Relaxed structures from a DFT study of Y on Ru's site at the basal ⟨a⟩ edge dislocation in Ru (P63/mmc)

They can include metastable forms and reference structures, such as a clean host or a free molecule. Learned potentials proposed many of the starting structures, and made any amorphous part.

The defect in the dipole's cell (Ru743Y), relaxed in PBEsol with the first 504 atoms held:
744
Lattice="41.8698 0 0 0.0729 25.5336 2.3305 0 0 9.3219" pbc="T T T"
Ru 9.901 5.577 0.554
Ru 4.471 1.298 0.74
Ru 15.733 1.311 0.733
Ru 7.262 1.406 0.698
Ru 10.095 1.443 0.69
Ru 12.938 1.419 0.696
Ru 4.173 5.471 0.749
Ru 16.022 5.474 0.738
Ru 7.103 5.578 0.681
Ru 13.245 5.621 0.669
Ru 21.319 1.009 0.784
Ru 40.768 1.008 0.784
Ru 1.676 1.15 0.764
Ru 18.534 1.159 0.763
Ru 32.416 4.92 0.789
Ru 26.981 4.971 0.786
Ru 35.134 4.976 0.785
Ru 24.264 5.072 0.781
Ru 37.849 5.077 0.781
Ru 21.541 5.201 0.775
Ru 40.57 5.202 0.775
Ru 1.43 5.335 0.768
Ru 18.815 5.339 0.767
Ru 8.628 3.496 1.405
Ru 11.547 3.532 1.365
Ru 0.19 3.17 1.537
Ru 20.036 3.173 1.536
Ru 2.963 3.311 1.514
Ru 17.249 3.324 1.504
Ru 5.788 3.47 1.456
Ru 14.428 3.473 1.461
Ru 31.063 7.032 1.546
Ru 25.691 7.139 1.548
Ru 28.376 7.061 1.546
Ru 33.751 7.065 1.547
Ru 36.436 7.144 1.549
Ru 36.339 11.405 1.531
Ru 38.963 11.541 1.546
Ru 36.548 2.911 1.566
Ru 22.799 3.031 1.552
Ru 39.3 3.033 1.553
Ru 23.013 7.254 1.551
Ru 39.115 7.257 1.551
Ru 20.35 7.39 1.56
Ru 41.782 7.389 1.557
Ru 2.553 7.53 1.575
Ru 17.712 7.539 1.58
Ru 5.15 7.698 1.622
Ru 15.136 7.723 1.636
Ru 20.576 11.691 1.563
Ru 41.578 11.687 1.561
Ru 2.316 11.837 1.58
Ru 17.971 11.848 1.583
Ru 4.92 11.984 1.602
Ru 15.368 11.998 1.605
Ru 7.533 12.089 1.621
Ru 10.146 12.115 1.636
Ru 12.755 12.094 1.623
Ru 41.43 16 1.55
Ru 2.19 16.139 1.56
Ru 18.112 16.15 1.561
Ru 4.835 16.262 1.568
Ru 7.493 16.35 1.574
Ru 15.468 16.273 1.569
Ru 10.153 16.38 1.577
Ru 12.812 16.356 1.575
Ru 7.663 7.888 1.708
Ru 12.62 7.874 1.74
Ru 10.159 7.818 1.769
Ru 11.422 5.6 2.842
Ru 8.68 5.588 2.918
Ru 8.665 1.425 3.028
Ru 11.523 1.447 3.008
Ru 14.332 1.374 3.049
Ru 5.598 5.536 3.048
Ru 39.378 0.937 3.123
Ru 0.287 1.079 3.105
Ru 19.927 1.083 3.104
Ru 3.072 1.224 3.084
Ru 17.135 1.235 3.081
Ru 5.876 1.366 3.051
Ru 28.34 4.937 3.118
Ru 31.057 4.91 3.119
Ru 33.775 4.941 3.117
Ru 25.622 5.018 3.114
Ru 36.492 5.023 3.114
Ru 22.904 5.135 3.109
Ru 39.209 5.138 3.109
Ru 0.062 5.268 3.103
Ru 20.179 5.269 3.102
Ru 2.804 5.402 3.094
Ru 17.424 5.408 3.087
Ru 14.637 5.551 3.055
Ru 28.409 9.181 3.082
Ru 31.069 9.156 3.08
Ru 33.728 9.185 3.083
Ru 25.753 9.265 3.088
Ru 36.386 9.271 3.089
Ru 23.11 9.389 3.096
Ru 39.031 9.393 3.096
Ru 20.483 9.535 3.108
Ru 41.662 9.532 3.106
Ru 2.405 9.682 3.123
Ru 17.877 9.694 3.126
Ru 38.906 13.695 3.076
Ru 20.646 13.848 3.094
Ru 41.514 13.845 3.095
Ru 2.259 13.991 3.11
Ru 18.035 14.002 3.112
Ru 4.883 14.128 3.126
Ru 15.413 14.139 3.127
Ru 7.516 14.218 3.138
Ru 12.781 14.225 3.141
Ru 10.149 14.255 3.145
Ru 41.309 18.143 3.099
Ru 2.106 18.274 3.105
Ru 18.208 18.285 3.106
Ru 4.784 18.389 3.108
Ru 15.529 18.399 3.109
Ru 7.47 18.469 3.11
Ru 10.157 18.503 3.111
Ru 12.845 18.476 3.11
Ru 41.029 22.362 3.119
Ru 1.918 22.499 3.104
Ru 18.419 22.509 3.104
Ru 4.67 22.621 3.091
Ru 15.664 22.633 3.09
Ru 7.418 22.709 3.08
Ru 10.166 22.745 3.076
Ru 12.916 22.717 3.08
Ru 4.992 9.849 3.151
Ru 15.295 9.866 3.158
Ru 7.577 9.971 3.202
Ru 10.145 9.992 3.228
Ru 12.716 9.982 3.209
Ru 10.095 3.496 3.707
Ru 12.965 3.523 3.729
Ru 4.374 3.387 3.818
Ru 15.847 3.402 3.819
Ru 7.219 3.535 3.766
Ru 6.004 24.78 3.836
Ru 14.339 24.794 3.835
Ru 8.776 24.852 3.818
Ru 11.563 24.857 3.816
Ru 37.924 2.969 3.89
Ru 21.42 3.101 3.875
Ru 40.679 3.101 3.876
Ru 1.574 3.241 3.858
Ru 18.645 3.248 3.851
Ru 29.719 7.038 3.877
Ru 32.407 7.041 3.877
Ru 27.032 7.095 3.877
Ru 35.094 7.098 3.878
Ru 24.351 7.192 3.88
Ru 37.776 7.198 3.88
Ru 21.679 7.32 3.885
Ru 40.451 7.322 3.884
Ru 1.236 7.458 3.894
Ru 19.028 7.463 3.896
Ru 3.858 7.61 3.922
Ru 16.419 7.627 3.931
Ru 37.652 11.47 3.869
Ru 21.881 11.614 3.884
Ru 40.271 11.614 3.884
Ru 1.012 11.762 3.901
Ru 19.273 11.769 3.903
Ru 3.618 11.914 3.922
Ru 16.671 11.926 3.925
Ru 6.225 12.043 3.942
Ru 14.065 12.057 3.946
Ru 40.121 15.926 3.873
Ru 0.873 16.07 3.886
Ru 19.427 16.079 3.886
Ru 3.511 16.205 3.895
Ru 16.792 16.215 3.895
Ru 6.163 16.311 3.901
Ru 14.141 16.321 3.902
Ru 8.823 16.374 3.906
Ru 11.482 16.376 3.906
Ru 0.649 20.329 3.881
Ru 3.369 20.455 3.876
Ru 16.955 20.466 3.876
Ru 6.086 20.557 3.871
Ru 8.803 20.618 3.868
Ru 11.521 20.618 3.868
Ru 14.239 20.567 3.871
Ru 39.541 24.381 3.892
Ru 0.451 24.524 3.873
Ru 19.899 24.53 3.872
Ru 3.228 24.663 3.855
Ru 17.116 24.674 3.852
Ru 6.408 7.809 3.983
Ru 13.884 7.835 4.021
Ru 8.841 12.116 3.961
Ru 11.449 12.112 3.962
Ru 8.9 7.882 4.086
Ru 11.399 7.853 4.086
Ru 10.269 5.571 5.209
Ru 13.051 5.58 5.301
Ru 21.319 1.009 5.445
Ru 40.768 1.008 5.445
Ru 1.677 1.151 5.426
Ru 18.533 1.158 5.423
Ru 4.471 1.296 5.399
Ru 15.732 1.314 5.398
Ru 7.263 1.408 5.362
Ru 10.099 1.441 5.35
Ru 12.938 1.415 5.354
Ru 32.417 4.917 5.449
Ru 26.981 4.971 5.446
Ru 35.133 4.976 5.447
Ru 24.264 5.072 5.442
Ru 37.85 5.078 5.442
Ru 21.542 5.2 5.436
Ru 40.57 5.203 5.437
Ru 1.424 5.335 5.429
Ru 18.805 5.34 5.428
Ru 4.2 5.466 5.408
Ru 16.055 5.485 5.403
Ru 6.974 5.611 5.356
Ru 27.08 9.217 5.416
Ru 29.738 9.161 5.411
Ru 32.398 9.161 5.412
Ru 35.058 9.222 5.416
Ru 24.429 9.324 5.422
Ru 37.711 9.328 5.423
Ru 21.794 9.461 5.431
Ru 40.349 9.462 5.431
Ru 1.101 9.605 5.444
Ru 19.177 9.613 5.447
Ru 40.21 13.77 5.416
Ru 0.951 13.918 5.433
Ru 19.341 13.926 5.434
Ru 3.57 14.062 5.449
Ru 0.77 18.21 5.434
Ru 3.444 18.335 5.437
Ru 16.87 18.346 5.438
Ru 6.126 18.435 5.439
Ru 14.188 18.442 5.44
Ru 8.813 18.493 5.441
Ru 11.502 18.498 5.441
Ru 0.54 22.431 5.442
Ru 3.295 22.563 5.428
Ru 17.041 22.574 5.428
Ru 6.044 22.671 5.416
Ru 8.793 22.734 5.408
Ru 11.54 22.739 5.406
Ru 14.29 22.681 5.415
Ru 3.703 9.761 5.466
Ru 16.585 9.782 5.469
Ru 6.28 9.925 5.505
Ru 14.003 9.938 5.516
Ru 16.725 14.076 5.45
Ru 6.198 14.183 5.463
Ru 8.833 14.246 5.474
Ru 14.098 14.19 5.466
Ru 11.465 14.251 5.474
Ru 8.864 9.995 5.552
Ru 11.425 9.997 5.553
Ru 8.654 3.524 6.037
Ru 5.778 3.46 6.131
Ru 11.563 3.492 6.06
Ru 14.411 3.491 6.104
Ru 10.173 24.868 6.145
Ru 36.549 2.911 6.227
Ru 22.8 3.03 6.213
Ru 39.301 3.033 6.214
Ru 0.189 3.17 6.199
Ru 20.034 3.174 6.195
Ru 2.968 3.313 6.171
Ru 17.253 3.323 6.17
Ru 31.063 7.032 6.207
Ru 25.691 7.139 6.209
Ru 28.375 7.061 6.207
Ru 33.75 7.065 6.208
Ru 36.436 7.144 6.209
Ru 23.013 7.254 6.212
Ru 39.115 7.258 6.212
Ru 20.35 7.39 6.219
Ru 41.782 7.389 6.219
Ru 2.556 7.528 6.234
Ru 17.717 7.541 6.242
Ru 36.338 11.404 6.192
Ru 38.963 11.541 6.207
Ru 20.576 11.691 6.224
Ru 41.578 11.687 6.222
Ru 2.316 11.837 6.241
Ru 17.971 11.849 6.244
Ru 41.43 15.999 6.211
Ru 2.19 16.139 6.221
Ru 18.112 16.15 6.222
Ru 4.835 16.262 6.229
Ru 7.493 16.349 6.235
Ru 15.468 16.273 6.23
Ru 10.152 16.38 6.238
Ru 12.812 16.356 6.235
Ru 41.158 20.264 6.215
Ru 2.01 20.394 6.209
Ru 18.316 20.404 6.209
Ru 4.727 20.509 6.204
Ru 15.597 20.52 6.204
Ru 7.445 20.594 6.2
Ru 10.162 20.626 6.198
Ru 12.879 20.6 6.2
Ru 40.931 24.453 6.213
Ru 1.84 24.595 6.194
Ru 18.507 24.604 6.193
Ru 4.617 24.726 6.174
Ru 15.727 24.736 6.174
Ru 7.388 24.823 6.159
Ru 12.949 24.831 6.153
Ru 5.148 7.696 6.282
Ru 15.139 7.734 6.302
Ru 4.92 11.984 6.263
Ru 15.369 11.998 6.266
Ru 7.533 12.088 6.28
Ru 10.145 12.115 6.297
Ru 12.755 12.094 6.286
Ru 10.139 7.82 6.431
Ru 7.669 7.877 6.381
Ru 12.633 7.89 6.387
Ru 8.727 5.606 7.514
Ru 11.46 5.591 7.553
Ru 3.073 1.223 7.745
Ru 17.135 1.237 7.741
Ru 5.872 1.363 7.715
Ru 8.673 1.441 7.674
Ru 11.529 1.432 7.689
Ru 14.325 1.382 7.705
Ru 5.578 5.539 7.727
Ru 14.614 5.551 7.693
Ru 28.409 9.181 7.743
Ru 31.068 9.156 7.74
Ru 33.728 9.184 7.744
Ru 25.753 9.266 7.749
Ru 38.906 13.695 7.737
Ru 7.418 22.709 7.742
Ru 10.167 22.744 7.737
Ru 12.915 22.716 7.74
Ru 39.378 0.937 7.785
Ru 0.286 1.079 7.766
Ru 19.926 1.083 7.765
Ru 28.34 4.937 7.779
Ru 31.057 4.91 7.78
Ru 33.775 4.941 7.779
Ru 25.622 5.018 7.775
Ru 36.492 5.023 7.775
Ru 22.904 5.135 7.77
Ru 39.209 5.138 7.77
Ru 0.06 5.268 7.764
Ru 20.178 5.269 7.763
Ru 2.807 5.401 7.752
Ru 17.427 5.41 7.752
Ru 36.386 9.271 7.75
Ru 23.109 9.389 7.757
Ru 39.031 9.393 7.757
Ru 20.483 9.535 7.768
Ru 41.662 9.532 7.768
Ru 2.405 9.682 7.783
Ru 17.878 9.694 7.788
Ru 4.992 9.846 7.812
Ru 15.296 9.871 7.82
Ru 20.646 13.849 7.755
Ru 41.515 13.844 7.756
Ru 2.259 13.991 7.771
Ru 18.035 14.002 7.772
Ru 4.883 14.127 7.786
Ru 15.413 14.14 7.789
Ru 7.516 14.219 7.8
Ru 12.781 14.225 7.801
Ru 10.149 14.255 7.806
Ru 41.309 18.143 7.761
Ru 2.105 18.275 7.767
Ru 18.207 18.285 7.767
Ru 4.785 18.389 7.769
Ru 15.53 18.399 7.77
Ru 7.469 18.47 7.771
Ru 10.158 18.503 7.772
Ru 12.845 18.476 7.771
Ru 41.028 22.362 7.781
Ru 1.919 22.499 7.765
Ru 18.419 22.508 7.765
Ru 4.671 22.622 7.751
Ru 15.664 22.633 7.752
Ru 7.572 9.978 7.861
Ru 10.147 9.992 7.889
Ru 12.711 9.979 7.872
Ru 7.233 3.523 8.403
Ru 10.09 3.501 8.373
Ru 12.978 3.547 8.415
Ru 21.419 3.101 8.536
Ru 40.678 3.101 8.538
Ru 1.576 3.241 8.517
Ru 18.647 3.249 8.515
Ru 4.365 3.387 8.488
Ru 15.836 3.402 8.469
Ru 29.719 7.039 8.538
Ru 32.407 7.04 8.538
Ru 27.032 7.094 8.539
Ru 35.094 7.1 8.539
Ru 24.351 7.193 8.541
Ru 37.776 7.197 8.541
Ru 21.679 7.32 8.545
Ru 40.451 7.322 8.545
Ru 37.652 11.469 8.53
Ru 21.881 11.613 8.545
Ru 40.271 11.614 8.545
Ru 40.12 15.926 8.534
Ru 0.873 16.071 8.547
Ru 19.428 16.078 8.547
Ru 0.649 20.33 8.542
Ru 3.37 20.455 8.537
Ru 16.956 20.466 8.537
Ru 6.086 20.557 8.532
Ru 8.803 20.615 8.529
Ru 11.521 20.622 8.529
Ru 14.238 20.566 8.532
Ru 0.45 24.524 8.534
Ru 19.899 24.531 8.533
Ru 3.229 24.663 8.515
Ru 17.116 24.675 8.513
Ru 6.003 24.781 8.498
Ru 8.778 24.85 8.479
Ru 14.338 24.793 8.495
Ru 11.565 24.858 8.479
Ru 37.923 2.969 8.551
Ru 1.237 7.458 8.554
Ru 19.03 7.463 8.559
Ru 3.858 7.607 8.583
Ru 16.42 7.631 8.595
Ru 1.012 11.762 8.562
Ru 19.273 11.769 8.564
Ru 3.618 11.912 8.583
Ru 16.671 11.928 8.587
Ru 6.224 12.047 8.604
Ru 8.841 12.112 8.62
Ru 11.449 12.118 8.625
Ru 14.064 12.053 8.607
Ru 3.511 16.204 8.556
Ru 16.792 16.216 8.557
Ru 6.163 16.312 8.562
Ru 14.141 16.32 8.564
Ru 8.823 16.373 8.567
Ru 11.483 16.377 8.567
Ru 39.541 24.382 8.554
Ru 6.411 7.811 8.66
Ru 13.888 7.837 8.66
Ru 8.905 7.877 8.739
Ru 11.405 7.865 8.753
Ru 27.08 9.218 10.076
Ru 29.738 9.159 10.072
Ru 32.398 9.162 10.073
Ru 35.058 9.221 10.077
Ru 24.429 9.323 10.083
Ru 37.71 9.328 10.084
Ru 21.794 9.461 10.093
Ru 40.349 9.461 10.092
Ru 1.102 9.605 10.105
Ru 19.177 9.613 10.107
Ru 3.701 9.763 10.126
Ru 16.581 9.779 10.133
Ru 40.21 13.77 10.077
Ru 0.951 13.918 10.094
Ru 19.341 13.926 10.095
Ru 3.57 14.063 10.11
Ru 16.725 14.075 10.112
Ru 6.198 14.181 10.124
Ru 8.833 14.248 10.134
Ru 11.465 14.249 10.136
Ru 14.098 14.192 10.126
Ru 0.77 18.21 10.094
Ru 3.444 18.335 10.098
Ru 16.87 18.346 10.099
Ru 6.126 18.434 10.101
Ru 14.188 18.444 10.101
Ru 8.813 18.495 10.102
Ru 11.502 18.497 10.102
Ru 0.54 22.431 10.102
Ru 3.295 22.563 10.089
Ru 17.041 22.575 10.089
Ru 6.044 22.671 10.077
Ru 8.793 22.735 10.068
Ru 11.541 22.739 10.069
Ru 14.289 22.68 10.076
Ru 6.283 9.923 10.167
Ru 14.004 9.938 10.177
Ru 8.863 10.001 10.21
Ru 11.424 9.991 10.218
Ru 4.617 24.724 10.837
Ru 15.725 24.739 10.833
Ru 7.392 24.823 10.816
Ru 12.953 24.833 10.817
Ru 10.167 24.869 10.807
Ru 41.159 20.264 10.876
Ru 2.01 20.394 10.87
Ru 18.316 20.404 10.87
Ru 4.728 20.509 10.865
Ru 15.597 20.52 10.865
Ru 7.445 20.593 10.861
Ru 10.162 20.626 10.859
Ru 12.88 20.6 10.861
Ru 40.932 24.453 10.874
Ru 1.84 24.595 10.855
Ru 18.506 24.604 10.854
Ru 29.666 0.64 0.809
Ru 26.897 0.723 0.809
Ru 32.451 0.676 0.814
Ru 35.229 0.766 0.806
Ru 24.104 0.864 0.796
Ru 38.002 0.881 0.796
Ru 29.698 4.912 0.783
Ru 28.432 11.297 1.525
Ru 31.072 11.268 1.522
Ru 33.71 11.309 1.528
Ru 25.801 11.389 1.536
Ru 23.182 11.534 1.549
Ru 28.475 15.511 1.491
Ru 31.065 15.478 1.486
Ru 33.635 15.568 1.507
Ru 25.908 15.662 1.516
Ru 36.21 15.713 1.53
Ru 23.331 15.843 1.542
Ru 38.809 15.855 1.541
Ru 28.312 2.805 1.567
Ru 31.051 2.78 1.568
Ru 33.8 2.827 1.565
Ru 25.562 2.898 1.559
Ru 20.731 16.003 1.553
Ru 28.548 17.566 3.022
Ru 31.011 17.553 2.993
Ru 33.502 17.703 3.029
Ru 26.056 17.818 3.037
Ru 31.056 0.647 3.145
Ru 28.29 0.673 3.142
Ru 33.843 0.719 3.138
Ru 25.5 0.791 3.13
Ru 36.617 0.822 3.132
Ru 22.712 0.939 3.118
Ru 28.451 13.41 3.057
Ru 31.07 13.381 3.052
Ru 33.689 13.445 3.057
Ru 25.839 13.527 3.061
Ru 36.295 13.56 3.067
Ru 23.244 13.688 3.08
Ru 36.048 17.868 3.074
Ru 23.485 17.998 3.086
Ru 38.662 18.003 3.091
Ru 20.861 18.148 3.098
Ru 23.941 22.223 3.13
Ru 38.287 22.231 3.127
Ru 21.174 22.37 3.115
Ru 26.796 22.045 3.163
Ru 32.667 21.987 3.172
Ru 35.52 22.109 3.15
Ru 29.72 21.993 3.291
Ru 29.774 15.472 3.822
Ru 32.347 15.507 3.821
Ru 27.19 15.563 3.832
Ru 26.939 2.844 3.893
Ru 29.683 2.782 3.9
Ru 32.425 2.796 3.897
Ru 35.177 2.87 3.894
Ru 24.183 2.962 3.884
Ru 27.115 11.335 3.861
Ru 29.752 11.27 3.857
Ru 32.392 11.282 3.856
Ru 35.026 11.356 3.862
Ru 24.49 11.458 3.872
Ru 34.923 15.637 3.853
Ru 24.621 15.755 3.864
Ru 37.508 15.783 3.866
Ru 22.034 15.925 3.877
Ru 34.324 19.97 3.935
Ru 25.128 20.062 3.898
Ru 37.098 20.072 3.9
Ru 22.381 20.201 3.887
Ru 39.812 20.194 3.889
Ru 19.669 20.339 3.882
Ru 28.298 24.083 3.934
Ru 31.171 24.077 3.918
Ru 33.984 24.137 3.912
Ru 25.488 24.221 3.897
Ru 36.782 24.263 3.9
Ru 22.68 24.385 3.885
Ru 27.837 19.844 4.01
Ru 31.599 19.831 4.065
Ru 32.261 17.595 5.318
Ru 27.295 17.665 5.341
Ru 29.759 17.7 5.273
Ru 29.699 4.91 5.447
Ru 29.76 13.394 5.386
Ru 32.38 13.407 5.388
Ru 27.143 13.463 5.393
Ru 34.991 13.499 5.394
Ru 24.541 13.604 5.402
Ru 37.597 13.629 5.405
Ru 21.944 13.769 5.418
Ru 34.763 17.786 5.384
Ru 24.775 17.912 5.398
Ru 37.352 17.937 5.414
Ru 22.174 18.077 5.424
Ru 39.983 18.069 5.429
Ru 19.534 18.217 5.433
Ru 19.791 22.442 5.439
Ru 29.671 0.649 5.472
Ru 26.891 0.726 5.459
Ru 32.45 0.68 5.472
Ru 35.231 0.773 5.463
Ru 24.103 0.867 5.454
Ru 38.003 0.881 5.457
Ru 28.259 21.913 5.544
Ru 31.256 21.967 5.516
Ru 25.341 22.147 5.47
Ru 34.118 22.053 5.497
Ru 36.907 22.17 5.466
Ru 22.558 22.296 5.454
Ru 39.666 22.296 5.452
Ru 28.486 15.532 6.143
Ru 31.052 15.5 6.14
Ru 28.31 2.805 6.229
Ru 31.053 2.78 6.231
Ru 33.801 2.829 6.227
Ru 25.562 2.901 6.219
Ru 28.434 11.299 6.187
Ru 31.071 11.27 6.184
Ru 33.709 11.314 6.189
Ru 25.801 11.393 6.198
Ru 23.182 11.534 6.21
Ru 33.635 15.567 6.177
Ru 25.902 15.655 6.188
Ru 36.212 15.71 6.19
Ru 23.331 15.842 6.201
Ru 38.809 15.854 6.202
Ru 20.73 16.003 6.214
Ru 35.735 20.014 6.239
Ru 23.756 20.132 6.221
Ru 38.452 20.133 6.222
Ru 21.021 20.272 6.214
Ru 26.905 24.134 6.232
Ru 32.584 24.098 6.244
Ru 35.392 24.205 6.235
Ru 24.076 24.309 6.221
Ru 38.168 24.324 6.225
Ru 21.288 24.459 6.208
Ru 26.471 19.97 6.251
Ru 32.856 19.952 6.297
Ru 29.737 24.026 6.273
Ru 30.085 19.886 6.446
Ru 28.572 17.647 7.611
Ru 30.987 17.613 7.621
Ru 28.448 13.421 7.712
Ru 31.072 13.393 7.711
Ru 33.687 13.445 7.721
Ru 25.842 13.533 7.729
Ru 36.294 13.562 7.729
Ru 23.245 13.688 7.741
Ru 33.501 17.709 7.687
Ru 26.048 17.818 7.716
Ru 36.046 17.872 7.733
Ru 23.488 17.997 7.746
Ru 31.058 0.644 7.803
Ru 28.284 0.669 7.797
Ru 33.848 0.726 7.8
Ru 25.492 0.799 7.791
Ru 36.618 0.823 7.793
Ru 22.711 0.94 7.78
Ru 38.661 18.002 7.753
Ru 20.859 18.148 7.759
Ru 32.703 22.037 7.846
Ru 26.75 22.067 7.813
Ru 35.521 22.112 7.807
Ru 23.948 22.226 7.794
Ru 38.29 22.232 7.788
Ru 21.17 22.371 7.775
Ru 29.729 21.893 7.961
Ru 24.182 2.963 8.547
Ru 27.116 11.334 8.522
Ru 29.752 11.277 8.512
Ru 32.391 11.278 8.516
Ru 35.025 11.358 8.523
Ru 24.491 11.459 8.533
Ru 29.769 15.486 8.454
Ru 32.347 15.516 8.489
Ru 27.196 15.592 8.494
Ru 34.919 15.645 8.514
Ru 24.624 15.758 8.527
Ru 37.508 15.782 8.528
Ru 22.035 15.925 8.539
Ru 27.82 19.858 8.538
Ru 22.378 20.203 8.546
Ru 39.812 20.193 8.55
Ru 19.669 20.339 8.543
Ru 22.68 24.385 8.546
Ru 26.939 2.847 8.555
Ru 29.682 2.77 8.56
Ru 32.425 2.798 8.56
Ru 35.178 2.87 8.556
Ru 31.652 19.838 8.619
Ru 34.341 19.972 8.584
Ru 25.124 20.061 8.567
Ru 37.103 20.074 8.561
Ru 28.311 24.095 8.56
Ru 31.15 24.061 8.572
Ru 25.477 24.237 8.558
Ru 34 24.161 8.573
Ru 36.782 24.264 8.56
Ru 29.783 17.516 9.899
Ru 29.761 13.384 10.042
Ru 32.382 13.406 10.046
Ru 27.143 13.463 10.048
Ru 32.232 17.649 10
Ru 27.326 17.71 10.028
Ru 34.764 17.792 10.039
Ru 34.992 13.497 10.054
Ru 24.541 13.604 10.063
Ru 37.597 13.628 10.066
Ru 21.944 13.767 10.078
Ru 24.781 17.911 10.059
Ru 37.35 17.939 10.076
Ru 22.175 18.076 10.084
Ru 39.982 18.069 10.089
Ru 19.535 18.218 10.094
Ru 28.106 22.041 10.139
Ru 25.355 22.154 10.14
Ru 36.917 22.17 10.128
Ru 22.546 22.298 10.112
Ru 39.665 22.296 10.113
Ru 19.793 22.441 10.101
Ru 31.36 22.021 10.164
Ru 34.115 22.065 10.156
Ru 26.484 19.972 10.912
Ru 35.721 20.024 10.897
Ru 23.749 20.134 10.879
Ru 38.459 20.131 10.884
Ru 21.025 20.27 10.875
Ru 29.733 24.01 10.916
Ru 32.606 24.125 10.921
Ru 26.878 24.175 10.91
Ru 35.395 24.205 10.898
Ru 24.073 24.31 10.881
Ru 38.17 24.324 10.887
Ru 21.287 24.461 10.87
Y 29.72 19.904 10.983
Ru 33.007 19.897 10.959
